Relaxed structures from a DFT study of one triplet O2 molecule in fluorosilicate glass (SiOF) with 7% F (modelled as Si36F8O68)

They can include metastable forms, forms that only their symmetry keeps from distorting, and reference structures, such as a clean host or a free molecule. Many lattices were held, and may come from another functional. Learned potentials proposed many of the starting structures, and made any amorphous part.

A cell of the film with one added O2 (8 F, 70 O and 36 Si atoms, net moment 2 μB), relaxed in r2SCAN+rVV10:
114
Lattice="11.9523 0.2526 0.0195 0.2552 12.1574 0.1109 0.0205 0.1107 12.0461" pbc="T T T"
Si 3.6 1.256 0.143
O 8.886 10.153 0.179
F 4.393 6.916 0.382
O 1.063 8.785 0.64
O 7.929 6.285 0.946
Si 7.449 10.063 0.926
O 9.39 1.024 0.99
O 10.552 8.273 1.111
O 3.859 10.451 1.065
O 3.441 0.8 1.698
O 7.415 8.692 1.766
Si 11.916 8.813 1.822
O 7.235 11.271 1.978
Si 7.6 7.172 2.256
Si 3.409 11.431 2.288
Si 9.791 1.073 2.548
O 11.521 10.237 2.49
O 11.349 0.692 2.728
O 0.544 3.532 2.652
O 1.864 11.22 2.675
O 6.206 6.705 2.939
O 0.605 7.583 2.908
O 9.52 2.539 3.161
F 3.496 4.387 3.247
Si 0.352 11.198 3.205
O 8.774 7.063 3.359
Si 7.697 11.516 3.504
O 9.168 12.164 3.507
O 4.26 11.081 3.607
O 0.664 3.174 3.817
F 6.412 0.362 4.043
O 4.432 8.484 3.972
Si 5.464 7.262 4.264
O 11.074 6.258 4.372
Si 0.232 7.165 4.421
O 7.716 10.146 4.353
O 9.023 4.707 4.495
Si 9.101 3.116 4.604
Si 9.472 6.239 4.554
Si 4.034 4.559 4.719
Si 4.247 9.919 4.719
O 12.184 11.226 4.822
O 4.668 6.028 4.915
O 7.627 2.606 5.024
O 5.119 3.407 4.99
O 1.512 6.605 5.222
O 11.564 8.684 5.221
O 6.596 7.887 5.26
Si 6.916 9.448 5.585
O 2.887 9.92 5.573
O 10.138 2.624 5.735
O 5.48 10.182 5.739
O 2.819 4.412 5.768
Si 6.439 3.249 5.887
Si 11.691 10.138 5.91
O 9.125 6.895 5.986
F 6.885 4.702 6.37
Si 1.859 5.542 6.389
O 10.243 10.53 6.509
O 0.051 0.996 6.891
O 7.764 9.63 6.923
O 0.543 4.869 7.013
O 0.813 9.823 7.108
Si 2.392 10.198 7.085
Si 10.622 2.064 7.16
O 6.163 2.38 7.203
O 2.541 11.772 7.448
F 2.615 6.327 7.537
Si 9.242 6.962 7.588
Si 9.217 9.878 7.581
F 2.246 2.163 7.7
Si 1.373 0.849 7.809
O 9.506 1.125 7.846
O 9.765 8.426 8.046
O 10.234 5.84 8.15
O 3.261 9.313 8.113
O 10.934 3.305 8.158
Si 11.463 4.82 8.231
F 7.807 6.736 8.207
Si 6.569 2.293 8.754
O 9.042 10.886 8.821
Si 8.717 0.311 9.01
O 7.167 0.81 9.041
O 7.754 3.356 9.148
O 0.871 0.682 9.32
O 5.275 2.684 9.65
F 0.239 4.756 9.598
Si 3.289 8.951 9.687
O 4.038 7.54 9.931
O 1.737 8.934 10.161
O 9.389 0.547 10.452
O 4.067 10.112 10.499
O 8.542 5.421 10.63
Si 8.119 3.874 10.652
O 4.696 5.087 10.715
Si 0.864 0.597 10.925
O 6.481 7.068 10.893
O 11.151 9.615 10.924
Si 5.229 3.586 11.009
Si 4.916 6.67 10.965
O 9.007 7.932 11.071
O 9.353 3.053 11.261
Si 0.778 9.607 11.262
O 4.564 0.267 11.437
Si 7.983 6.72 11.395
O 1.081 11.187 11.428
O 2.159 1.34 11.508
O 11.527 1.605 11.539
Si 9.919 1.578 11.571
O 6.766 3.68 11.552
Si 9.91 9.05 11.813
Si 4.764 10.814 11.762
O 6.262 10.225 11.906
O 4.277 2.832 12.07

A cell of the film with one added O2 (8 F, 70 O and 36 Si atoms, net moment 2 μB), relaxed in r2SCAN+rVV10:
114
Lattice="11.9523 0.2526 0.0195 0.2552 12.1574 0.1109 0.0205 0.1107 12.0461" pbc="T T T"
Si 3.593 1.26 0.13
O 8.889 10.156 0.166
F 4.385 6.925 0.37
O 1.059 8.787 0.633
O 7.929 6.293 0.936
Si 7.452 10.071 0.913
O 9.39 1.037 0.987
O 10.549 8.269 1.097
O 3.865 10.455 1.058
O 3.427 0.803 1.684
O 7.415 8.701 1.754
Si 11.911 8.811 1.812
O 7.241 11.281 1.963
Si 7.601 7.181 2.245
Si 3.403 11.435 2.276
Si 9.795 1.083 2.543
O 11.51 10.232 2.482
O 11.349 0.687 2.719
O 1.856 11.206 2.652
O 6.207 6.715 2.928
O 0.598 7.581 2.9
O 9.535 2.549 3.161
Si 0.348 11.19 3.194
F 3.431 4.396 3.31
O 8.776 7.076 3.349
Si 7.693 11.531 3.491
O 9.162 12.182 3.503
O 4.25 11.095 3.6
F 6.4 0.375 4.021
O 4.435 8.497 3.958
O 1.089 2.493 4.248
Si 5.467 7.276 4.253
O 7.713 10.163 4.343
O 11.068 6.253 4.365
Si 0.225 7.162 4.413
O 1.928 1.632 4.483
O 9.003 4.718 4.483
Si 9.465 6.245 4.545
Si 9.092 3.126 4.597
Si 4.245 9.93 4.708
Si 4.025 4.583 4.759
O 12.184 11.219 4.811
O 4.677 6.047 4.915
O 7.616 2.612 5.003
O 5.107 3.421 5.003
O 1.504 6.605 5.217
O 6.6 7.904 5.247
O 11.553 8.681 5.212
Si 6.914 9.465 5.574
O 2.885 9.921 5.563
O 10.12 2.645 5.741
O 5.476 10.195 5.728
Si 6.436 3.248 5.884
O 2.847 4.46 5.853
Si 11.687 10.134 5.901
O 9.119 6.901 5.977
F 6.89 4.694 6.381
Si 1.843 5.579 6.42
O 10.244 10.534 6.503
O 11.97 1.239 6.908
O 7.761 9.646 6.913
O 0.527 4.886 7.022
O 0.811 9.814 7.097
Si 2.388 10.201 7.072
Si 10.601 2.071 7.162
O 6.168 2.366 7.193
O 2.524 11.778 7.428
F 2.545 6.407 7.571
Si 9.227 6.967 7.579
Si 9.214 9.885 7.574
F 2.213 2.171 7.669
Si 1.351 0.85 7.791
O 9.479 1.138 7.845
O 9.756 8.429 8.037
O 10.207 5.838 8.146
O 3.263 9.328 8.105
O 10.93 3.307 8.161
Si 11.444 4.828 8.235
F 7.787 6.751 8.193
Si 6.562 2.29 8.748
O 9.039 10.89 8.816
Si 8.703 0.313 9.01
O 7.152 0.807 9.05
O 7.748 3.353 9.14
O 0.866 0.683 9.307
O 5.266 2.693 9.637
F 0.212 4.771 9.605
Si 3.29 8.957 9.677
O 4.04 7.546 9.916
O 1.738 8.937 10.153
O 9.381 0.55 10.45
O 4.068 10.116 10.492
Si 8.112 3.877 10.643
O 8.533 5.424 10.618
O 4.691 5.094 10.706
Si 0.859 0.599 10.911
O 6.477 7.074 10.886
O 11.151 9.615 10.911
Si 5.222 3.592 10.998
Si 4.912 6.676 10.955
O 9.003 7.935 11.056
O 9.348 3.058 11.251
Si 0.777 9.608 11.253
O 4.561 0.273 11.427
Si 7.98 6.724 11.385
O 1.079 11.189 11.417
O 2.154 1.345 11.49
O 11.522 1.607 11.527
O 6.76 3.682 11.542
Si 9.915 1.584 11.564
Si 9.91 9.05 11.799
Si 4.766 10.82 11.753
O 6.266 10.235 11.893
O 4.269 2.837 12.058

A cell of the film with one added O2 (8 F, 70 O and 36 Si atoms, net moment 2 μB), relaxed in r2SCAN+rVV10:
114
Lattice="11.9523 0.2526 0.0195 0.2552 12.1574 0.1109 0.0205 0.1107 12.0461" pbc="T T T"
O 4.266 2.719 0.032
Si 3.607 1.253 0.146
O 8.892 10.154 0.181
F 4.414 6.927 0.386
O 1.069 8.773 0.649
O 7.928 6.291 0.947
Si 7.456 10.065 0.93
O 9.402 1.032 1.003
O 10.554 8.276 1.118
O 3.866 10.447 1.067
O 11.52 4.131 1.366
O 10.738 5.072 1.408
O 3.448 0.795 1.7
O 7.421 8.696 1.774
Si 11.92 8.809 1.83
O 7.244 11.274 1.982
Si 7.609 7.175 2.261
Si 3.418 11.427 2.291
O 11.531 10.236 2.495
Si 9.804 1.073 2.561
O 11.362 0.692 2.739
O 1.873 11.214 2.681
O 6.217 6.705 2.947
O 0.601 7.575 2.918
O 9.528 2.534 3.183
F 3.503 4.384 3.245
Si 0.362 11.195 3.212
O 8.788 7.066 3.36
Si 7.706 11.515 3.509
O 9.18 12.159 3.513
O 4.27 11.079 3.61
F 6.424 0.364 4.048
O 4.44 8.483 3.974
Si 5.471 7.261 4.27
O 11.08 6.248 4.393
Si 0.231 7.164 4.434
O 7.721 10.145 4.357
O 9.018 4.71 4.497
Si 9.102 3.119 4.62
Si 9.475 6.238 4.559
Si 4.034 4.56 4.719
Si 4.255 9.918 4.721
O 0.24 10.969 4.809
O 4.67 6.027 4.916
O 7.629 2.607 5.038
O 5.118 3.408 5.001
O 1.512 6.621 5.244
O 11.553 8.685 5.223
O 6.6 7.887 5.268
Si 6.921 9.449 5.59
O 2.894 9.915 5.574
O 5.485 10.182 5.743
O 10.141 2.642 5.757
O 2.81 4.416 5.76
Si 6.439 3.252 5.896
Si 11.693 10.136 5.916
O 9.123 6.897 5.989
F 6.885 4.706 6.378
Si 1.869 5.551 6.402
O 10.25 10.537 6.518
O 0.055 1.001 6.9
O 7.77 9.634 6.928
O 0.561 4.882 7.044
O 0.819 9.812 7.11
Si 2.397 10.192 7.085
Si 10.63 2.072 7.178
O 6.163 2.385 7.213
O 2.543 11.768 7.443
F 2.647 6.327 7.54
Si 9.243 6.964 7.59
Si 9.223 9.881 7.587
F 2.255 2.156 7.714
Si 1.379 0.843 7.814
O 9.516 1.131 7.864
O 9.77 8.427 8.048
O 10.233 5.839 8.149
O 3.266 9.311 8.116
O 10.952 3.31 8.178
F 7.809 6.741 8.214
Si 11.469 4.83 8.251
Si 6.575 2.294 8.762
O 9.047 10.887 8.828
Si 8.72 0.312 9.02
O 7.171 0.81 9.044
O 7.763 3.355 9.157
O 0.881 0.663 9.325
F 0.224 4.777 9.627
O 5.284 2.686 9.661
Si 3.297 8.947 9.69
O 4.047 7.537 9.933
O 1.746 8.928 10.169
O 9.383 0.545 10.468
O 4.076 10.109 10.5
O 8.556 5.42 10.639
Si 8.131 3.874 10.661
O 4.707 5.088 10.729
Si 0.875 0.587 10.93
O 6.493 7.068 10.885
O 11.161 9.617 10.931
Si 5.24 3.587 11.021
Si 4.929 6.671 10.968
O 9.018 7.933 11.072
O 9.367 3.053 11.267
Si 0.789 9.601 11.272
O 4.571 0.265 11.439
Si 7.993 6.722 11.397
O 1.101 11.178 11.442
O 2.167 1.34 11.509
O 11.534 1.59 11.538
Si 9.927 1.576 11.58
O 6.778 3.68 11.562
Si 9.918 9.052 11.817
Si 4.772 10.812 11.764
O 6.27 10.225 11.91

A cell of the film with one added O2 (8 F, 70 O and 36 Si atoms, net moment 2 μB), relaxed in r2SCAN+rVV10:
114
Lattice="11.9523 0.2526 0.0195 0.2552 12.1574 0.1109 0.0205 0.1107 12.0461" pbc="T T T"
O 4.257 2.716 0.037
O 1.695 5.583 0.07
Si 3.599 1.25 0.152
O 8.887 10.144 0.189
F 4.423 6.931 0.401
O 1.066 8.783 0.654
O 1.099 4.901 0.893
Si 7.449 10.056 0.933
O 9.395 1.018 1.001
O 7.93 6.28 0.951
O 10.556 8.265 1.121
O 3.86 10.443 1.071
O 3.442 0.79 1.706
O 7.412 8.684 1.773
Si 11.918 8.809 1.833
O 7.236 11.263 1.986
Si 7.602 7.164 2.262
Si 3.409 11.422 2.295
O 11.519 10.233 2.498
Si 9.793 1.068 2.56
O 11.351 0.688 2.744
O 1.863 11.211 2.682
O 6.21 6.694 2.947
O 0.607 7.58 2.921
O 9.518 2.533 3.173
F 3.519 4.383 3.222
Si 0.352 11.191 3.215
O 8.778 7.057 3.364
Si 7.698 11.507 3.513
O 9.168 12.157 3.516
O 4.258 11.072 3.615
O 4.434 8.475 3.975
F 6.413 0.352 4.053
Si 5.464 7.252 4.27
O 11.076 6.246 4.379
Si 0.228 7.16 4.433
O 7.716 10.136 4.36
O 9.018 4.703 4.506
Si 9.098 3.111 4.616
Si 9.473 6.232 4.561
Si 4.032 4.551 4.704
Si 4.247 9.909 4.724
O 12.186 11.214 4.831
O 4.662 6.019 4.917
O 7.626 2.601 5.039
O 5.115 3.4 4.994
O 1.506 6.615 5.245
O 11.547 8.678 5.225
O 6.595 7.877 5.267
Si 6.915 9.438 5.591
O 2.888 9.905 5.58
O 10.14 2.622 5.745
O 2.796 4.398 5.729
O 5.479 10.172 5.744
Si 6.434 3.247 5.895
Si 11.686 10.128 5.918
O 9.128 6.893 5.992
F 6.877 4.701 6.375
Si 1.865 5.532 6.389
O 10.243 10.529 6.52
O 0.045 0.983 6.903
O 7.764 9.621 6.929
O 0.556 4.863 7.029
O 0.811 9.803 7.113
Si 2.39 10.182 7.09
Si 10.62 2.059 7.171
O 6.154 2.383 7.213
F 2.653 6.29 7.532
O 2.535 11.757 7.451
Si 9.246 6.957 7.593
Si 9.215 9.874 7.589
F 2.246 2.149 7.696
Si 1.372 0.837 7.813
O 9.502 1.124 7.858
O 9.765 8.422 8.054
O 3.258 9.3 8.121
O 10.939 3.3 8.166
Si 11.468 4.815 8.241
O 10.241 5.837 8.152
F 7.811 6.726 8.213
Si 6.564 2.292 8.763
O 9.034 10.882 8.828
Si 8.709 0.307 9.019
O 7.16 0.808 9.047
O 7.753 3.351 9.157
O 0.879 0.674 9.327
F 0.235 4.749 9.613
O 5.273 2.686 9.663
Si 3.29 8.942 9.697
O 4.039 7.532 9.946
O 1.738 8.925 10.172
O 9.379 0.54 10.463
O 4.068 10.106 10.504
O 8.549 5.413 10.638
Si 8.121 3.868 10.662
O 4.697 5.086 10.741
Si 0.867 0.591 10.932
O 6.489 7.062 10.89
O 11.155 9.613 10.936
Si 5.23 3.584 11.025
Si 4.924 6.669 10.98
O 9.014 7.925 11.077
O 9.353 3.045 11.27
Si 0.782 9.601 11.274
O 4.561 0.262 11.443
Si 7.989 6.714 11.4
O 1.09 11.181 11.436
O 2.157 1.341 11.518
O 11.525 1.594 11.541
Si 9.918 1.569 11.579
O 6.769 3.676 11.564
Si 9.914 9.043 11.822
Si 4.765 10.808 11.768
O 6.263 10.222 11.913

A cell of the film with one added O2 (8 F, 70 O and 36 Si atoms, net moment 2 μB), relaxed in r2SCAN+rVV10:
114
Lattice="11.9523 0.2526 0.0195 0.2552 12.1574 0.1109 0.0205 0.1107 12.0461" pbc="T T T"
O 4.327 2.725 0.104
Si 3.639 1.276 0.212
O 8.86 10.227 0.175
F 4.469 6.999 0.501
O 1.037 8.899 0.648
O 7.97 6.344 0.945
O 9.452 1.033 0.97
Si 7.44 10.102 0.95
O 10.535 8.354 1.106
O 3.853 10.469 1.125
O 3.477 0.819 1.764
O 7.475 8.744 1.811
Si 11.895 8.894 1.825
O 7.202 11.316 1.99
Si 7.639 7.21 2.266
Si 3.41 11.456 2.344
Si 9.799 1.113 2.538
O 11.496 10.301 2.526
O 1.856 11.262 2.702
O 11.35 0.745 2.791
O 6.23 6.739 2.91
O 0.597 7.646 2.888
O 9.496 2.587 3.12
Si 0.35 11.243 3.248
F 3.479 4.381 3.313
O 8.793 7.069 3.384
Si 7.681 11.575 3.51
O 9.152 12.219 3.49
O 4.24 11.104 3.675
F 6.394 0.42 4.048
O 4.457 8.508 3.973
Si 5.501 7.293 4.241
O 11.099 6.28 4.349
Si 0.245 7.198 4.397
O 7.721 10.218 4.375
O 9.066 4.715 4.534
Si 9.122 3.121 4.593
Si 9.504 6.25 4.573
Si 4.067 4.593 4.761
Si 4.256 9.919 4.759
O 0.259 10.99 4.842
O 4.721 6.055 4.894
O 7.657 2.61 5.048
O 5.152 3.442 5.03
O 1.536 6.621 5.17
O 6.65 7.92 5.217
O 11.578 8.7 5.229
Si 6.94 9.475 5.589
O 2.904 9.876 5.623
O 10.19 2.571 5.67
O 5.493 10.179 5.775
Si 6.482 3.278 5.91
O 2.887 4.497 5.854
Si 11.709 10.145 5.937
O 9.186 6.906 6.014
F 6.978 4.728 6.351
Si 1.832 5.589 6.377
O 10.264 10.554 6.53
O 0.029 0.938 6.933
O 0.509 4.852 6.912
O 7.792 9.628 6.93
Si 10.616 2.046 7.129
O 0.822 9.799 7.14
Si 2.402 10.169 7.129
O 6.188 2.442 7.244
F 2.264 2.157 7.499
O 2.543 11.747 7.48
F 2.428 6.43 7.579
O 5.238 6.919 7.591
Si 9.306 6.989 7.615
Si 9.234 9.905 7.599
Si 1.402 0.863 7.783
O 9.458 1.152 7.805
O 5.147 5.785 8.037
O 10.909 3.314 8.098
O 9.803 8.462 8.07
Si 11.49 4.808 8.183
O 10.304 5.881 8.196
F 7.876 6.751 8.241
O 3.275 9.299 8.168
Si 6.582 2.355 8.798
O 9.026 10.925 8.827
Si 8.711 0.354 9.008
O 7.167 0.865 9.09
O 7.777 3.409 9.181
O 1.004 0.845 9.329
F 0.348 4.68 9.511
O 5.296 2.763 9.701
Si 3.264 8.968 9.75
O 3.986 7.56 10.067
O 1.699 8.974 10.172
O 9.441 0.612 10.42
O 8.575 5.478 10.642
O 4.031 10.142 10.553
Si 8.149 3.933 10.68
Si 0.916 0.689 10.924
O 4.672 5.124 10.872
O 6.48 7.088 10.906
O 11.125 9.707 10.922
Si 5.258 3.631 11.086
Si 4.915 6.709 11.072
O 8.991 8.008 11.061
O 9.378 3.105 11.286
Si 0.753 9.691 11.255
Si 7.996 6.775 11.396
O 1.084 11.267 11.371
O 4.578 0.275 11.493
O 11.566 1.692 11.513
O 2.194 1.391 11.589
Si 9.961 1.63 11.556
O 6.804 3.749 11.593
Si 9.889 9.129 11.807
Si 4.749 10.823 11.816
O 6.235 10.205 11.95

A cell of the film with one added O2 (8 F, 70 O and 36 Si atoms, net moment 2 μB), relaxed in r2SCAN+rVV10:
114
Lattice="11.9523 0.2526 0.0195 0.2552 12.1574 0.1109 0.0205 0.1107 12.0461" pbc="T T T"
O 4.253 2.629 0.047
O 8.784 10.157 0.115
Si 3.606 1.171 0.229
F 4.348 6.787 0.47
O 0.97 9.012 0.612
Si 7.392 10.028 0.939
O 9.437 1.003 0.971
O 7.904 6.249 0.963
O 10.506 8.369 1.11
O 3.79 10.403 1.166
O 3.562 0.76 1.8
O 7.471 8.675 1.807
Si 11.863 8.947 1.806
O 7.185 11.269 1.954
Si 7.594 7.14 2.273
Si 3.405 11.42 2.377
Si 9.765 1.099 2.541
O 11.465 10.335 2.541
O 1.837 11.304 2.703
O 11.32 0.767 2.815
O 0.603 7.695 2.846
O 6.177 6.71 2.929
O 9.436 2.572 3.111
F 3.683 4.402 3.102
Si 0.336 11.271 3.257
O 8.751 6.97 3.381
Si 7.653 11.536 3.475
O 9.122 12.188 3.477
O 4.221 11.047 3.706
F 6.371 0.386 4.013
O 4.416 8.456 4.036
O 11.113 6.304 4.29
Si 5.469 7.244 4.281
O 7.671 10.162 4.313
Si 0.252 7.228 4.353
Si 9.126 3.072 4.612
Si 4.073 4.536 4.623
O 9.149 4.667 4.626
Si 9.528 6.216 4.569
Si 4.24 9.879 4.804
O 0.289 11.01 4.85
O 4.697 5.993 4.926
O 5.131 3.38 4.974
O 7.65 2.607 5.07
O 1.542 6.665 5.137
O 6.629 7.87 5.244
O 11.578 8.721 5.189
O 2.755 4.384 5.539
O 10.196 2.429 5.636
Si 6.937 9.435 5.564
O 2.893 9.878 5.671
O 5.495 10.139 5.796
Si 6.435 3.243 5.897
Si 11.72 10.153 5.919
O 9.217 6.903 5.995
Si 1.87 5.529 6.24
F 6.866 4.699 6.382
O 10.276 10.57 6.496
O 0.54 4.883 6.868
O 7.849 9.62 6.851
O 0.043 0.877 6.987
Si 10.632 1.999 7.123
O 0.796 9.781 7.149
O 6.126 2.372 7.205
Si 2.377 10.135 7.177
F 2.322 2.105 7.296
F 2.687 6.22 7.407
Si 9.325 6.975 7.596
Si 9.266 9.889 7.558
O 2.54 11.692 7.594
Si 1.453 0.876 7.777
O 9.477 1.144 7.848
O 10.927 3.321 8.011
O 9.825 8.449 8.044
Si 11.521 4.806 8.13
O 10.329 5.874 8.181
F 7.89 6.729 8.209
O 3.211 9.209 8.192
O 5.937 8.799 8.626
Si 6.539 2.255 8.751
O 9.062 10.887 8.798
Si 8.698 0.304 8.997
O 7.14 0.77 9.016
O 7.719 3.321 9.151
O 1.159 1.08 9.336
O 6.707 9.412 9.353
F 0.384 4.646 9.458
O 5.249 2.615 9.664
Si 3.188 8.829 9.762
O 3.918 7.416 10.033
O 1.617 8.795 10.163
O 9.354 0.54 10.445
O 8.486 5.395 10.63
O 3.929 9.985 10.616
Si 8.087 3.843 10.652
O 4.65 4.994 10.756
Si 0.895 0.663 10.865
O 6.405 6.996 10.943
O 11.045 9.609 10.861
Si 5.209 3.503 11.031
Si 4.847 6.57 11.039
O 0.996 11.213 11.047
O 8.942 7.901 11.09
Si 0.671 9.636 11.155
O 9.339 3.046 11.254
O 11.519 1.62 11.449
Si 7.927 6.682 11.413
Si 9.917 1.573 11.542
O 6.748 3.618 11.563
O 4.752 12.318 11.577
O 2.108 1.221 11.746
Si 9.829 9.06 11.788
Si 4.666 10.713 11.839
O 6.15 10.101 11.99

A cell of the film (8 F, 68 O and 36 Si atoms), relaxed in r2SCAN+rVV10:
112
Lattice="11.9523 0.2526 0.0195 0.2552 12.1574 0.1109 0.0205 0.1107 12.0461" pbc="T T T"
O 4.262 2.72 0.041
Si 3.603 1.255 0.157
O 8.886 10.156 0.186
F 4.402 6.93 0.393
O 1.063 8.786 0.654
Si 7.45 10.065 0.935
O 9.392 1.031 1.007
O 7.934 6.288 0.954
O 10.551 8.278 1.123
O 3.857 10.449 1.073
O 3.452 0.795 1.712
O 7.419 8.694 1.775
Si 11.915 8.818 1.834
O 7.237 11.272 1.989
Si 7.605 7.173 2.264
Si 3.412 11.428 2.298
O 11.522 10.245 2.499
Si 9.793 1.076 2.565
O 11.351 0.698 2.744
O 1.866 11.223 2.685
O 6.21 6.706 2.945
O 0.6 7.589 2.923
O 9.52 2.54 3.182
F 3.557 4.376 3.193
Si 0.354 11.202 3.217
O 8.78 7.064 3.369
Si 7.698 11.514 3.516
O 9.169 12.163 3.52
O 4.262 11.073 3.616
O 4.429 8.477 3.983
F 6.414 0.36 4.057
Si 5.463 7.256 4.27
O 11.077 6.256 4.389
Si 0.227 7.173 4.437
O 7.713 10.142 4.362
O 9.019 4.711 4.513
Si 9.103 3.119 4.625
Si 9.474 6.241 4.567
Si 4.04 4.547 4.683
Si 4.246 9.913 4.729
O 12.187 11.227 4.833
O 4.664 6.016 4.908
O 7.632 2.606 5.05
O 5.12 3.398 4.992
O 1.508 6.631 5.247
O 11.547 8.69 5.229
O 6.593 7.881 5.269
Si 6.914 9.442 5.594
O 2.885 9.917 5.582
O 2.784 4.394 5.685
O 5.478 10.175 5.75
O 10.146 2.634 5.754
Si 6.435 3.252 5.898
Si 11.686 10.142 5.92
O 9.126 6.904 5.996
F 6.873 4.708 6.376
Si 1.874 5.529 6.371
O 10.241 10.541 6.519
O 0.056 1 6.908
O 7.764 9.626 6.932
O 0.568 4.864 7.022
O 0.809 9.819 7.117
Si 2.389 10.193 7.093
Si 10.63 2.072 7.179
O 6.152 2.39 7.217
F 2.686 6.266 7.51
O 2.54 11.766 7.459
Si 9.253 6.968 7.596
Si 9.216 9.884 7.589
F 2.261 2.158 7.706
Si 1.381 0.849 7.821
O 9.514 1.134 7.868
O 10.257 5.852 8.148
O 9.77 8.434 8.055
O 3.256 9.305 8.121
O 10.948 3.314 8.174
Si 11.482 4.828 8.239
F 7.822 6.731 8.223
Si 6.566 2.299 8.765
O 9.036 10.892 8.829
Si 8.715 0.316 9.022
O 7.166 0.816 9.047
O 7.753 3.361 9.158
O 0.885 0.688 9.334
F 0.256 4.772 9.606
O 5.276 2.688 9.667
Si 3.29 8.947 9.697
O 4.042 7.537 9.939
O 1.739 8.928 10.175
O 9.378 0.544 10.47
O 4.069 10.11 10.505
O 8.55 5.422 10.64
Si 8.122 3.877 10.662
O 4.697 5.089 10.737
Si 0.868 0.598 10.938
O 6.487 7.067 10.899
O 11.154 9.62 10.935
Si 5.232 3.588 11.027
Si 4.921 6.672 10.977
O 9.011 7.935 11.078
O 9.355 3.052 11.268
Si 0.781 9.607 11.274
O 4.561 0.266 11.443
Si 7.989 6.721 11.404
O 1.09 11.185 11.436
O 2.158 1.344 11.531
O 11.525 1.598 11.546
Si 9.917 1.577 11.583
O 6.771 3.684 11.565
Si 9.911 9.054 11.822
Si 4.764 10.813 11.77
O 6.261 10.226 11.917
